Relaxed point defects in Ag3SbSe4 (I-42m)

Each is one defect in a periodic cell, named by the atoms that it adds and removes. Nearby atoms may have rearranged, and its site needn't be the most stable one. Unless it was free, the lattice is the bulk crystal's, which may come from another functional.

One interstitial H atom (Ag18HSb6Se24, charge +1), loosely relaxed in r2SCAN:
49
Lattice="3.0379 -9.1136 -5.9952 3.0379 9.1136 -5.9952 9.1136 -3.0379 5.9952" pbc="T T T"
Ag 6.093 -3.061 -9.082
Ag 5.534 2.742 -8.37
Se 7.578 -4.65 -7.558
Se 4.644 -1.557 -7.478
Se 7.526 1.389 -7.478
Se 10.679 -1.47 -7.45
Se 4.434 4.805 -7.437
Sb 6.208 -6.198 -6.129
Ag 9.127 -3.113 -6.039
Sb 6.063 -0.072 -5.972
Sb 12.142 -0.012 -5.969
Ag 3.073 2.987 -6.026
Ag 9.059 3.02 -6.024
Sb 6.091 6.074 -5.964
Ag 3.059 9.074 -5.954
Se 4.738 -4.486 -4.734
Se 7.615 -7.538 -4.522
Se 10.729 -4.606 -4.51
Se 7.544 -1.533 -4.528
Se 13.672 -1.441 -4.506
Se 4.636 1.437 -4.51
Se 10.612 1.393 -4.527
Se 7.574 4.613 -4.513
Se 4.678 7.552 -4.47
H 4.014 -5.583 -3.99
Ag 6.173 -9.095 -3.013
Ag 9.198 -6.083 -2.995
Ag 12.253 -3.07 -2.992
Ag 3.06 -0.054 -3.046
Ag 9.094 -0.106 -2.964
Ag 6.166 2.984 -3.033
Ag 6.123 -3.053 -2.915
Ag 9.109 6.061 -2.933
Se 10.59 -7.761 -1.522
Se 7.672 -4.584 -1.476
Se 4.502 -1.595 -1.473
Se 10.61 -1.639 -1.481
Se 1.591 1.491 -1.489
Se 7.676 1.534 -1.473
Se 10.584 4.499 -1.428
Ag 11.918 -5.962 -0.172
Sb 9.086 -3.047 -0.022
Ag 6.11 -0.056 -0.018
Sb 9.116 3.013 0.013
Se 10.526 -4.49 1.484
Se 7.636 -1.623 1.49
Se 10.57 1.53 1.47
Ag 8.931 -6.023 2.862
Ag 9.172 -0.098 2.966

One interstitial H atom (Ag18HSb6Se24, charge -1), loosely relaxed in r2SCAN:
49
Lattice="3.0379 -9.1136 -5.9952 3.0379 9.1136 -5.9952 9.1136 -3.0379 5.9952" pbc="T T T"
Ag 6.119 -3.055 -9.162
Ag 6.044 3.039 -8.935
Se 7.509 -4.6 -7.494
Se 4.736 -1.507 -7.513
Se 7.581 1.485 -7.441
Se 4.597 4.618 -7.415
Se 10.581 -1.478 -7.262
Sb 5.999 -6.03 -6.019
Sb 6.104 0.013 -5.991
Ag 8.965 -3.093 -5.87
Ag 3.154 -2.897 -5.922
Sb 12.135 0.015 -5.902
Se 7.486 -7.542 -4.654
Se 7.588 4.644 -4.554
Se 10.676 -4.685 -4.528
Se 4.59 -4.605 -4.483
Se 13.617 -1.475 -4.477
Se 4.623 1.466 -4.533
Se 4.695 7.603 -4.537
Se 7.489 -1.418 -4.417
Se 10.657 1.452 -4.448
H 9.215 -9.2 -3.329
Ag 9.173 -6.288 -3.063
Ag 2.988 -0.029 -3.095
Ag 6.065 3.109 -3.057
Ag 12.199 -3.19 -3.03
Ag 6.175 -9.089 -2.943
Ag 6.223 -3.195 -2.927
Ag 9.226 -0.139 -2.895
Ag 9.036 6.058 -2.855
Se 4.501 -1.653 -1.635
Se 7.708 1.618 -1.629
Se 7.848 -4.602 -1.52
Se 10.646 -1.765 -1.49
Se 1.581 1.574 -1.548
Se 10.619 4.5 -1.5
Se 10.599 -7.574 -1.258
Ag 5.985 0.092 -0.359
Ag 6.185 -6.011 -0.063
Ag 12.091 -0.095 -0.078
Ag 12.156 -12.112 -0.025
Sb 3.078 -3.009 -0.027
Sb 9.117 3.035 -0.049
Sb 8.989 -2.946 0.1
Se 10.547 -4.51 1.422
Se 10.56 1.541 1.421
Se 7.025 -0.965 1.86
Ag 9.168 -6.083 2.966
Ag 9.118 0.089 3.086

One interstitial H atom (Ag18HSb6Se24, atomic moments summing to 0.7 μB), relaxed in r2SCAN:
49
Lattice="3.0379 -9.1136 -5.9952 3.0379 9.1136 -5.9952 9.1136 -3.0379 5.9952" pbc="T T T"
Ag 6.082 -3.118 -9.026
Ag 5.584 2.717 -8.448
Se 7.564 -4.668 -7.512
Se 4.646 -1.545 -7.472
Se 7.567 1.368 -7.483
Se 4.481 4.782 -7.465
Se 10.684 -1.511 -7.407
Sb 6.102 -6.177 -6.03
Ag 9.099 -3.139 -6.013
Sb 6.079 -0.067 -5.974
Ag 3.106 2.993 -6.043
Ag 9.111 2.994 -6.025
Sb 6.093 6.081 -5.967
Se 4.584 -4.289 -4.611
Se 7.647 -7.611 -4.505
Se 10.747 -4.61 -4.499
Se 7.547 -1.525 -4.515
Se 13.695 -1.476 -4.545
Se 4.639 1.429 -4.515
Se 10.648 1.382 -4.513
Se 7.558 4.58 -4.541
Se 4.649 7.516 -4.46
H 3.884 -5.386 -3.878
Ag 3.072 -0.098 -3.075
Ag 6.192 -9.152 -3.016
Ag 9.172 -6.093 -3.036
Ag 12.269 -3.059 -2.994
Ag 9.103 -0.102 -2.956
Ag 6.113 3.004 -3.012
Ag 9.08 6.053 -2.978
Ag 6.135 -3.03 -2.869
Se 10.589 -7.766 -1.57
Se 1.594 1.457 -1.584
Se 7.694 -4.577 -1.486
Se 10.618 -1.643 -1.477
Se 7.678 1.548 -1.505
Se 4.502 -1.566 -1.441
Se 10.569 4.526 -1.425
Ag 11.921 -6.017 -0.176
Sb 9.13 -9.129 0.002
Sb 9.09 -3.046 -0.007
Ag 0.104 -0.035 -0.01
Ag 6.123 -0.011 -0.026
Sb 9.115 3.016 0.002
Se 10.587 1.536 1.443
Se 10.531 -4.521 1.451
Se 7.613 -1.615 1.463
Ag 8.934 -6.002 2.893
Ag 9.186 -0.088 2.926

One interstitial Cl atom (Ag18ClSb6Se24, charge -1), loosely relaxed in r2SCAN:
49
Lattice="3.0379 -9.1136 -5.9952 3.0379 9.1136 -5.9952 9.1136 -3.0379 5.9952" pbc="T T T"
Ag 6.013 2.438 -9.085
Ag 8.868 -0.049 -9.04
Se 4.225 -1.985 -7.933
Se 5.101 4.818 -7.935
Se 10.561 -1.419 -7.516
Se 7.486 1.331 -7.27
Ag 4.24 2.914 -6.412
Ag 8.698 -2.908 -6.33
Sb 5.957 -6.087 -5.982
Ag 14.805 -2.749 -6.05
Sb 5.9 -0.252 -5.955
Sb 11.923 0.016 -5.912
Ag 8.888 3.009 -5.743
Se 10.267 -4.669 -4.978
Se 4.512 7.622 -4.817
Se 7.68 5.029 -4.484
Se 7.378 -7.492 -4.417
Se 4.419 -4.747 -4.45
Se 13.132 -1.615 -4.361
Se 7.528 -1.542 -4.447
Se 10.496 1.398 -4.353
Se 4.798 1.47 -4.384
Se 13.394 -6.749 -3.525
Ag 6.611 3.039 -3.321
Ag 3.873 5.785 -3.192
Ag 2.994 0.051 -3.109
Ag 9.034 -5.897 -3.006
Ag 11.384 -3.655 -3.001
Ag 6.011 -3.174 -3.029
Ag 9.103 -0.267 -2.756
Ag 12.003 2.929 -2.845
Se 4.657 -1.368 -1.562
Se 4.666 4.085 -1.551
Se 7.669 1.523 -1.528
Se 10.34 -7.659 -1.393
Se 10.714 -1.828 -1.385
Se 1.506 1.494 -1.443
Se 10.486 4.499 -1.444
Se 7.512 -4.558 -1.304
Sb 3.173 -2.843 -0.176
Cl 11.071 1.176 -0.235
Sb 9.061 -3.052 0.043
Ag 11.99 -6.081 0.114
Ag 6.019 0.226 0.063
Sb 9.116 2.939 0.091
Se 7.761 -1.354 1.454
Se 10.424 -4.517 1.613
Ag 6.335 -2.723 3.155
Ag 9.127 0.117 3.179

One interstitial Cl atom (Ag18ClSb6Se24, charge +1), relaxed in r2SCAN:
49
Lattice="3.0379 -9.1136 -5.9952 3.0379 9.1136 -5.9952 9.1136 -3.0379 5.9952" pbc="T T T"
Ag 6.064 -2.766 -8.787
Se 10.726 -1.591 -7.671
Se 7.617 -4.543 -7.608
Se 6.062 2.768 -7.563
Cl 8.274 0.944 -7.548
Se 4.588 -1.355 -7.217
Se 4.425 4.395 -7.159
Sb 6.28 -6.021 -6.08
Ag 8.964 -2.814 -6.084
Sb 12.026 -0.046 -6.141
Ag 3.118 -3.274 -5.856
Sb 5.893 0.425 -5.904
Sb 6.079 6.06 -5.816
Ag 2.794 2.923 -5.477
Se 7.901 -7.449 -4.771
Se 10.629 -4.473 -4.667
Se 13.295 -1.577 -4.556
Se 7.415 -1.253 -4.602
Se 10.579 1.345 -4.592
Se 7.618 4.556 -4.471
Se 4.576 7.596 -4.488
Se 5.023 -4.499 -4.448
Ag 3.12 -6.114 -4.285
Se 4.367 1.365 -4.085
Ag 6.582 -9.247 -3.559
Ag 12.137 2.726 -3.056
Ag 9.267 -6.025 -3.003
Ag 9.172 -0.267 -2.995
Ag 6.167 2.937 -2.984
Ag 12.057 -3.291 -2.834
Ag 6.295 -2.677 -2.78
Ag 2.647 -0.161 -2.785
Ag 9.306 5.817 -2.821
Se 10.602 -7.705 -1.476
Se 7.714 -4.489 -1.547
Se 7.843 1.544 -1.534
Se 4.374 -1.6 -1.413
Se 1.516 1.724 -1.393
Se 10.846 4.318 -1.399
Se 10.638 -1.607 -1.316
Ag 6.316 -0.171 -0.18
Ag 6.092 -6.046 -0.115
Sb 9.142 -3.131 0.047
Sb 9.129 3.076 0.035
Ag 12.101 -11.999 0.051
Se 10.546 -4.696 1.489
Se 7.642 -1.732 1.522
Se 10.536 1.783 1.708
Ag 9.066 -0.018 2.875

One interstitial Cl atom (Ag18ClSb6Se24, atomic moments summing to 0.7 μB), relaxed in r2SCAN:
49
Lattice="3.0379 -9.1136 -5.9952 3.0379 9.1136 -5.9952 9.1136 -3.0379 5.9952" pbc="T T T"
Ag 6.079 -2.799 -8.754
Se 10.696 -1.603 -7.667
Se 7.625 -4.592 -7.62
Cl 8.458 1.26 -7.64
Se 6.127 2.898 -7.511
Se 4.524 -1.411 -7.245
Se 4.415 4.471 -7.109
Sb 6.243 -6.047 -6.106
Ag 8.928 -2.813 -6.098
Sb 12.001 -0.048 -6.146
Sb 5.96 0.347 -5.969
Ag 3.041 -3.264 -5.932
Sb 6.053 6.105 -5.782
Ag 2.796 2.938 -5.462
Se 7.873 -7.446 -4.778
Se 10.634 -4.464 -4.694
Se 4.986 -4.471 -4.552
Se 13.305 -1.548 -4.563
Se 7.374 -1.401 -4.548
Se 10.606 1.335 -4.529
Se 4.538 7.63 -4.457
Se 7.551 4.556 -4.427
Ag 3.088 -6.054 -4.183
Se 4.402 1.332 -4.18
Ag 6.548 -9.244 -3.546
Ag 9.144 -0.325 -3.053
Ag 9.278 -6.011 -3.044
Ag 12.191 2.729 -3.027
Ag 6.135 2.86 -2.984
Ag 9.26 5.821 -2.87
Ag 12.041 -3.233 -2.849
Ag 6.227 -2.849 -2.753
Ag 2.766 -0.201 -2.803
Se 7.859 1.515 -1.569
Se 10.564 -7.734 -1.522
Se 7.761 -4.524 -1.494
Se 4.426 -1.615 -1.373
Se 1.531 1.643 -1.409
Se 10.8 4.324 -1.425
Se 10.642 -1.572 -1.309
Ag 6.327 -0.136 -0.157
Ag 12.055 -12.022 0.03
Sb 9.108 3.06 0.023
Ag 6.19 -5.97 0.064
Sb 9.168 -3.108 0.053
Se 10.548 -4.679 1.504
Se 7.652 -1.722 1.523
Se 10.524 1.793 1.706
Ag 9.123 -0.045 2.893

One interstitial P atom (Ag18PSb6Se24, charge -1), loosely relaxed in r2SCAN:
49
Lattice="3.0379 -9.1136 -5.9952 3.0379 9.1136 -5.9952 9.1136 -3.0379 5.9952" pbc="T T T"
Ag 8.909 0.051 -8.912
Ag 6.243 2.844 -8.714
Se 7.121 -4.672 -7.677
Se 4.952 -1.626 -7.649
Se 4.646 4.688 -7.568
Se 11.39 -0.773 -7.188
Se 7.766 1.465 -7.102
Ag 3.286 2.666 -6.454
Sb 6.014 -6.453 -6.153
Ag 3.468 -2.952 -5.985
Sb 6.086 -0.069 -5.954
Ag 8.306 -3.567 -5.698
Ag 9.771 2.663 -5.641
Se 10.771 -4.085 -4.862
Se 4.512 -4.944 -4.664
Se 7.507 4.523 -4.703
Se 4.704 7.719 -4.722
Se 4.44 1.235 -4.532
Se 7.539 -1.466 -4.386
Se 7.896 -7.749 -4.13
Se 13.555 -1.656 -3.974
Se 10.581 1.044 -3.823
Ag 3.073 5.971 -3.616
Ag 9.077 -5.352 -3.438
Ag 5.678 3.246 -3.358
Ag 6.147 -3.447 -3.289
Ag 2.701 -0.259 -2.951
Ag 11.919 3.144 -2.974
P 9.426 -8.695 -2.776
Ag 11.973 -3.474 -2.58
Ag 8.557 -0.163 -2.219
Se 10.794 -7.168 -1.986
Se 1.263 1.601 -1.769
Se 4.606 -1.68 -1.693
Se 10.531 4.817 -1.564
Se 7.267 1.935 -1.545
Se 7.579 -4.734 -1.405
Se 10.336 -1.849 -1.377
Ag 6.183 -0.17 -0.254
Sb 9.009 3.274 -0.25
Sb 3.111 -2.988 -0.116
Ag 11.928 -11.733 0.085
Sb 8.931 -3.267 0.268
Se 10.703 1.63 0.679
Sb 9.658 -8.667 0.811
Se 10.619 -4.903 1.324
Se 7.436 -1.102 1.917
Ag 5.931 -3.095 2.709
Ag 9.755 0.623 2.788

One interstitial P atom (Ag18PSb6Se24, charge -2, atomic moments summing to 0.8 μB), loosely relaxed in r2SCAN:
49
Lattice="3.0379 -9.1136 -5.9952 3.0379 9.1136 -5.9952 9.1136 -3.0379 5.9952" pbc="T T T"
Ag 5.897 -3.156 -9.334
Ag 8.153 0.011 -9.121
Se 10.11 -1.938 -7.893
Se 7.43 -4.458 -7.638
Se 4.815 -1.413 -7.552
Se 7.741 1.65 -7.263
Se 4.828 4.886 -7.296
Sb 6.101 -6.078 -6.133
Ag 3.253 3.172 -6.061
Ag 3.13 -8.421 -5.995
Sb 6.184 0.091 -5.986
Ag 3.359 -2.738 -5.867
Sb 12.132 0.015 -5.826
Ag 8.775 -3.356 -5.671
Se 7.579 4.25 -4.94
Se 4.214 7.6 -4.909
Se 4.745 -4.547 -4.556
Se 7.701 -1.302 -4.459
Se 4.579 1.35 -4.49
Se 10.603 -4.806 -4.415
Se 7.528 -8.198 -4.266
Se 13.747 -1.234 -4.227
Se 10.977 1.68 -4.231
Ag 12.259 -3.153 -3.234
Ag 5.926 3.192 -3.146
Ag 9.265 -6.721 -2.974
Ag 6.327 -3.12 -3.023
Ag 9.406 0.049 -2.905
Ag 8.83 5.074 -2.908
Ag 3.225 -5.794 -2.786
Ag 2.817 0.04 -2.798
Se 1.408 1.964 -1.82
Se 8.091 -4.527 -1.738
Se 4.605 -1.55 -1.7
Se 7.646 1.669 -1.679
Se 10.894 -1.609 -1.563
Se 10.602 4.661 -1.151
Se 10.758 -7.497 -0.995
Ag 6.239 0.023 -0.354
Ag 6.758 -6.017 -0.07
Sb 9.242 -2.896 -0.073
Sb 9.067 2.993 -0.027
Sb 3.366 -2.701 0.246
Se 10.638 -4.443 1.434
Se 10.295 1.337 1.426
Se 6.979 -1.705 1.734
P 4.801 -1.277 2.16
Ag 8.329 0.155 2.965
Ag 9.315 -5.749 3.309

One interstitial P atom (Ag18PSb6Se24, charge -3), loosely relaxed in r2SCAN:
49
Lattice="3.0379 -9.1136 -5.9952 3.0379 9.1136 -5.9952 9.1136 -3.0379 5.9952" pbc="T T T"
Ag 9.128 -0.26 -8.993
Ag 5.939 2.965 -9.006
Ag 6.057 -3.286 -8.315
Se 4.931 -0.962 -7.837
Se 7.699 1.647 -7.465
Se 4.399 4.634 -7.533
Se 10.298 -1.701 -7
Se 7.625 -4.765 -6.852
Ag 3.678 -2.773 -6.533
Sb 11.99 0.058 -6.091
Ag 15.141 -3.013 -5.964
Sb 6.2 0.207 -5.968
Sb 5.861 6.074 -6.002
Ag 9.884 -4.024 -5.702
Sb 5.999 -6.3 -5.496
Se 12.099 -4.855 -4.664
Se 4.223 -4.486 -4.661
Se 13.428 -1.483 -4.576
Se 7.861 -7.954 -4.48
Se 7.364 -1.473 -4.509
Se 4.412 1.36 -4.539
Se 7.239 4.589 -4.503
Se 4.346 7.369 -4.414
Se 10.513 1.174 -4.274
Ag 5.586 -2.92 -3.068
Ag 2.88 -0.497 -3.056
Ag 5.328 3.291 -3.088
Ag 8.481 6.484 -3.099
Ag 11.815 -2.639 -2.86
Ag 8.581 -6.237 -2.689
Ag 8.395 0.026 -2.632
Se 10.8 5.147 -2.184
Se 11.022 -7.118 -2.075
Se 7.836 2.46 -1.944
Se 7.41 -4.346 -1.44
Se 10.15 -1.518 -1.329
Se 1.787 1.408 -1.324
Se 4.409 -1.52 -1.213
Sb 10.167 3.045 -0.956
Ag 12.005 -0.069 -0.074
Ag 7.164 0.9 -0.002
Ag 6.337 -6.101 0.222
Sb 8.926 -3.132 0.314
Se 10.852 -4.857 1.039
Se 7.227 -1.253 1.418
P 8.759 2.017 1.824
Se 10.846 1.191 2.032
Ag 9.079 -6.039 2.594
Ag 8.94 -0.666 3.28

One interstitial Al atom (Ag18AlSb6Se24, charge +1), relaxed in r2SCAN:
49
Lattice="3.0379 -9.1136 -5.9952 3.0379 9.1136 -5.9952 9.1136 -3.0379 5.9952" pbc="T T T"
Ag 8.426 0.127 -9.429
Ag 6.517 -3.161 -8.61
Se 4.643 -1.56 -7.669
Se 10.453 -0.846 -7.679
Se 4.831 4.776 -7.749
Se 7.47 1.455 -7.39
Ag 9.159 -2.703 -6.419
Ag 3.09 -3.022 -6.085
Ag 3.661 3.248 -6.097
Sb 6.175 -6.091 -5.993
Ag 14.923 -2.868 -6.04
Sb 5.99 -0.113 -6.043
Ag 9.039 2.891 -5.818
Se 4.326 1.192 -4.656
Se 4.299 7.328 -4.697
Se 4.71 -4.543 -4.621
Se 10.356 -4.174 -4.585
Se 7.507 -1.566 -4.621
Se 13.539 -1.301 -4.456
Se 7.558 4.671 -4.46
Se 7.401 -7.516 -4.307
Se 10.727 1.533 -4.339
Ag 5.711 3.071 -3.657
Ag 8.911 0.061 -3.171
Ag 3.258 -6.106 -3.116
Ag 9.211 -5.991 -3.145
Ag 12.183 -3.086 -3.102
Ag 6.178 -3.107 -2.951
Ag 2.982 -0.259 -2.876
Ag 11.978 3.189 -2.713
Ag 8.414 6.133 -2.505
Se 10.578 -7.558 -1.523
Se 10.332 4.744 -1.521
Se 7.564 -4.705 -1.422
Se 4.675 -1.562 -1.39
Se 10.312 -1.586 -1.384
Se 4.895 4.185 -1.433
Se 1.698 1.389 -1.298
Se 8.01 1.597 -1.004
Sb 9.066 -8.964 0.009
Sb 9.032 -3.303 0.041
Sb 3.081 -2.988 -0.018
Ag 5.922 0.246 0.071
Al 9.33 0.01 0.215
Sb 9.285 3.472 0.512
Se 7.823 -1.523 1.442
Se 10.549 -4.665 1.508
Se 10.917 1.041 1.591
Ag 9.267 -0.013 3.421

One interstitial Al atom (Ag18AlSb6Se24, charge +2, atomic moments summing to 0.7 μB), loosely relaxed in r2SCAN:
49
Lattice="3.0379 -9.1136 -5.9952 3.0379 9.1136 -5.9952 9.1136 -3.0379 5.9952" pbc="T T T"
Ag 6.144 -2.882 -9.106
Ag 9.086 -0.195 -8.973
Ag 6.092 2.94 -9.008
Se 4.484 4.459 -7.586
Se 7.569 -4.436 -7.507
Se 4.709 -1.4 -7.471
Se 7.627 1.459 -7.489
Se 10.672 -1.492 -7.363
Sb 6.028 -5.925 -6.167
Sb 5.947 5.909 -6.138
Sb 6.146 0.067 -5.957
Ag 8.977 -2.915 -5.871
Sb 12.118 0.007 -5.899
Ag 3.105 2.928 -5.941
Ag 3.374 -2.821 -5.755
Se 7.531 4.538 -4.653
Se 4.608 7.621 -4.747
Se 13.658 -1.508 -4.575
Se 7.619 -7.483 -4.503
Se 4.659 -4.65 -4.467
Se 10.74 -4.486 -4.544
Se 7.514 -1.354 -4.366
Se 4.637 1.407 -4.42
Se 10.608 1.418 -4.44
Ag 9.56 -6.284 -3.077
Ag 6.236 -3.161 -2.951
Ag 12.241 -3.003 -2.975
Ag 5.992 3.138 -3.018
Ag 2.918 0.053 -2.898
Ag 9.091 0 -2.761
Se 1.484 1.908 -1.775
Se 7.895 -4.671 -1.652
Se 10.643 4.671 -1.729
Se 4.403 -1.753 -1.593
Se 10.647 -1.607 -1.454
Se 7.644 1.737 -1.272
Se 10.679 -7.505 -1.079
Ag 6.253 -6.075 -0.114
Sb 9.15 -3.099 -0.063
Sb 9.312 3.346 -0.052
Ag 4.857 -0.97 0.888
Al 6.864 0.987 0.885
Se 10.659 1.721 1.362
Se 10.633 -4.5 1.471
Se 7.51 -1.258 1.466
Ag 5.851 -2.942 2.849
Ag 8.833 0.583 2.85
Ag 9.137 -6.088 2.906
Ag 9.201 -2.817 5.711

One interstitial Al atom (Ag18AlSb6Se24, charge +3), loosely relaxed in r2SCAN:
49
Lattice="3.0379 -9.1136 -5.9952 3.0379 9.1136 -5.9952 9.1136 -3.0379 5.9952" pbc="T T T"
Ag 8.619 -0.118 -9.27
Ag 6.574 -2.909 -8.56
Se 10.536 -1.149 -7.585
Se 4.639 4.533 -7.507
Se 4.593 -1.586 -7.438
Se 7.559 1.342 -7.376
Se 7.835 -4.731 -7.287
Ag 3.428 2.683 -6.222
Sb 6.074 -6.033 -5.982
Ag 9.257 -2.775 -5.992
Sb 6.031 -0.095 -5.953
Ag 8.991 2.951 -5.892
Sb 6.04 5.962 -5.929
Se 4.301 7.387 -4.742
Se 4.554 -4.603 -4.567
Se 13.713 -1.27 -4.556
Se 10.817 1.623 -4.474
Se 7.332 -7.544 -4.381
Se 10.711 -4.417 -4.439
Se 7.497 -1.52 -4.445
Se 4.485 1.195 -4.411
Se 7.568 4.608 -4.394
Ag 8.943 0.303 -3.373
Ag 5.747 3.122 -3.349
Ag 9.14 -6.105 -3.202
Ag 12.64 -3.102 -3.179
Ag 6.313 -3.408 -3.102
Ag 3.238 -6.108 -2.867
Ag 8.818 6.096 -2.644
Ag 3.255 -0.194 -2.454
Se 10.655 4.547 -1.671
Se 1.665 1.614 -1.562
Se 10.551 -7.528 -1.485
Se 7.69 -4.75 -1.42
Se 4.696 -1.983 -1.44
Se 10.335 -1.472 -1.442
Se 7.656 1.568 -1.309
Ag 11.999 -11.916 -0.232
Ag 5.48 0.064 -0.095
Sb 9.094 -9.023 -0.032
Sb 9.094 -3.237 0.032
Al 9.065 0.053 -0.047
Sb 9.103 3.355 -0.039
Ag 12.006 -6.04 0.088
Se 10.481 1.557 1.22
Se 7.727 -1.436 1.314
Se 10.751 -4.283 1.627
Ag 9.42 -6.026 2.937
Ag 9.151 0.129 3.177

One interstitial B atom (Ag18BSb6Se24, charge +1), loosely relaxed in r2SCAN:
49
Lattice="3.0379 -9.1136 -5.9952 3.0379 9.1136 -5.9952 9.1136 -3.0379 5.9952" pbc="T T T"
Ag 5.746 2.734 -8.854
Ag 9.162 -0.275 -8.836
Ag 6.399 -3.014 -8.715
Se 4.576 4.757 -7.603
Se 7.54 -4.946 -7.439
Se 4.693 -1.438 -7.427
Se 7.6 1.417 -7.438
Se 10.643 -1.838 -7.343
Ag 3.427 2.716 -6.539
Ag 8.55 -2.891 -6.275
Sb 6.09 0.04 -5.967
Sb 6.059 6.074 -5.961
Ag 9.216 2.877 -5.9
Sb 5.97 -6.134 -5.807
Ag 3.226 -2.974 -5.827
Se 10.835 1.201 -4.615
Se 13.447 -1.805 -4.452
Se 4.588 1.497 -4.545
Se 7.586 4.629 -4.545
Se 4.548 7.519 -4.54
Se 10.558 -4.841 -4.407
Se 7.378 -1.48 -4.415
Se 7.461 -7.554 -4.286
Se 4.39 -4.795 -4.328
B 11.724 -6.231 -3.621
Ag 9.015 0.118 -3.178
Ag 6.272 2.92 -3.137
Ag 5.802 -3.071 -3.023
Ag 11.925 -3.154 -2.79
Ag 3.21 0.113 -2.794
Ag 8.697 -6.016 -2.567
Se 10.973 4.318 -2.078
Se 11.089 -7.018 -1.991
Se 10.432 -1.429 -1.536
Se 7.723 1.597 -1.48
Se 7.433 -4.277 -1.257
Se 4.563 -1.525 -1.311
Se 1.548 1.413 -1.257
Sb 9.116 3.532 -0.548
Sb 9.287 -9.36 -0.192
Ag 11.846 5.853 -0.079
Sb 9.112 -2.882 0.077
Ag 6.046 0.237 0.104
Se 10.263 2.248 1.401
Se 10.807 -4.217 1.471
Se 7.661 -1.367 1.529
Ag 9.509 -6.245 2.249
Ag 6.197 -3.042 2.976
Ag 9.007 -0.271 3.408

One interstitial B atom (Ag18BSb6Se24, charge -1), loosely relaxed in r2SCAN:
49
Lattice="3.0379 -9.1136 -5.9952 3.0379 9.1136 -5.9952 9.1136 -3.0379 5.9952" pbc="T T T"
Ag 6.115 2.748 -9.141
Ag 8.84 -0.176 -8.853
Ag 6.746 -2.879 -8.473
Se 10.883 -1.214 -7.558
Se 4.804 4.58 -7.616
Se 4.76 -1.39 -7.544
Se 7.556 1.559 -7.313
Se 7.814 -4.83 -7.204
Ag 8.84 -2.34 -6.379
Sb 6.02 -6.137 -5.983
Sb 6.032 6.109 -5.965
Ag 14.695 -2.896 -5.888
Sb 5.97 0.133 -5.937
Ag 9.049 3.205 -5.763
Se 10.397 -4.136 -4.882
Se 4.5 -4.643 -4.6
Se 4.346 1.491 -4.596
Se 4.456 7.576 -4.615
Se 10.427 1.354 -4.455
Se 7.287 -1.417 -4.445
Se 13.245 -1.339 -4.42
Se 7.322 -7.553 -4.323
Se 7.496 4.817 -4.317
Se 2.194 4.466 -4.142
Ag 9.105 -5.881 -3.377
Ag 6.027 2.953 -3.234
Ag 12.049 -3.315 -3.034
Ag 2.961 -0.164 -3.002
Ag 12.037 2.754 -2.997
Ag 5.993 -3.275 -2.928
Ag 8.941 -0.075 -2.814
Ag 9.301 5.983 -2.606
Se 11.324 -7.094 -2.484
Se 7.688 -4.656 -1.467
Se 10.535 -1.69 -1.515
Se 4.542 -1.592 -1.413
Se 7.421 1.569 -1.423
Se 1.523 1.317 -1.292
Se 10.583 4.214 -1.275
Ag 12.015 0.173 -0.388
Ag 12.201 -5.995 -0.14
Sb 9.186 -8.694 -0.035
Sb 9.077 -3.114 0.02
Sb 8.733 3.105 0.143
Ag 5.954 0.036 0.19
Se 10.496 -4.692 1.445
Se 7.637 -1.687 1.546
B 9.5 2.035 2.034
Ag 9.508 -0.39 2.778

One interstitial B atom (Ag18BSb6Se24, atomic moments summing to 0.7 μB), loosely relaxed in r2SCAN:
49
Lattice="3.0379 -9.1136 -5.9952 3.0379 9.1136 -5.9952 9.1136 -3.0379 5.9952" pbc="T T T"
Ag 6.435 -3.027 -9.116
Ag 9.114 0.03 -8.954
Ag 5.887 2.809 -8.961
Se 7.607 -4.746 -7.58
Se 4.943 -1.408 -7.614
Se 4.674 4.66 -7.532
Se 7.66 1.626 -7.407
Se 10.307 -1.44 -7.133
Sb 5.976 -6.095 -6.159
Sb 6.195 0.118 -6.015
Sb 11.983 0.027 -5.863
Ag 8.767 -3.173 -5.812
Ag 3.66 -2.512 -5.669
Se 7.43 -7.56 -4.67
Se 4.698 7.697 -4.714
Se 4.408 -4.796 -4.637
Se 10.653 -4.65 -4.612
Se 4.655 1.5 -4.557
Se 7.759 4.835 -4.63
Se 13.39 -1.591 -4.447
Se 7.382 -1.468 -4.395
Se 10.51 1.368 -4.272
Ag 3.023 -0.192 -3.296
Ag 6.312 3.142 -3.316
Ag 9.258 -6.455 -3.148
Ag 6.043 -3.42 -3.111
B 10.51 -8.428 -2.955
Ag 12.137 3.002 -3.032
Ag 12.079 -3.347 -2.897
Ag 9.046 -0.269 -2.784
Ag 8.747 6.241 -2.654
Se 7.855 -4.689 -1.742
Se 4.621 -1.632 -1.704
Se 1.593 1.426 -1.668
Se 10.559 4.634 -1.656
Se 11.106 -7.375 -1.55
Se 7.662 1.635 -1.618
Se 10.602 -1.793 -1.431
Ag 5.919 0.153 -0.355
Ag 12.191 -0.101 -0.189
Sb 9.126 3.146 -0.167
Ag 11.997 -11.985 -0.076
Sb 3.122 -2.949 -0.119
Ag 6.401 -6.012 -0.007
Sb 8.92 -3.103 0.022
Se 10.857 1.829 1.163
Se 10.522 -4.688 1.29
Se 7.102 -0.78 1.997
Ag 9.749 0.019 2.574
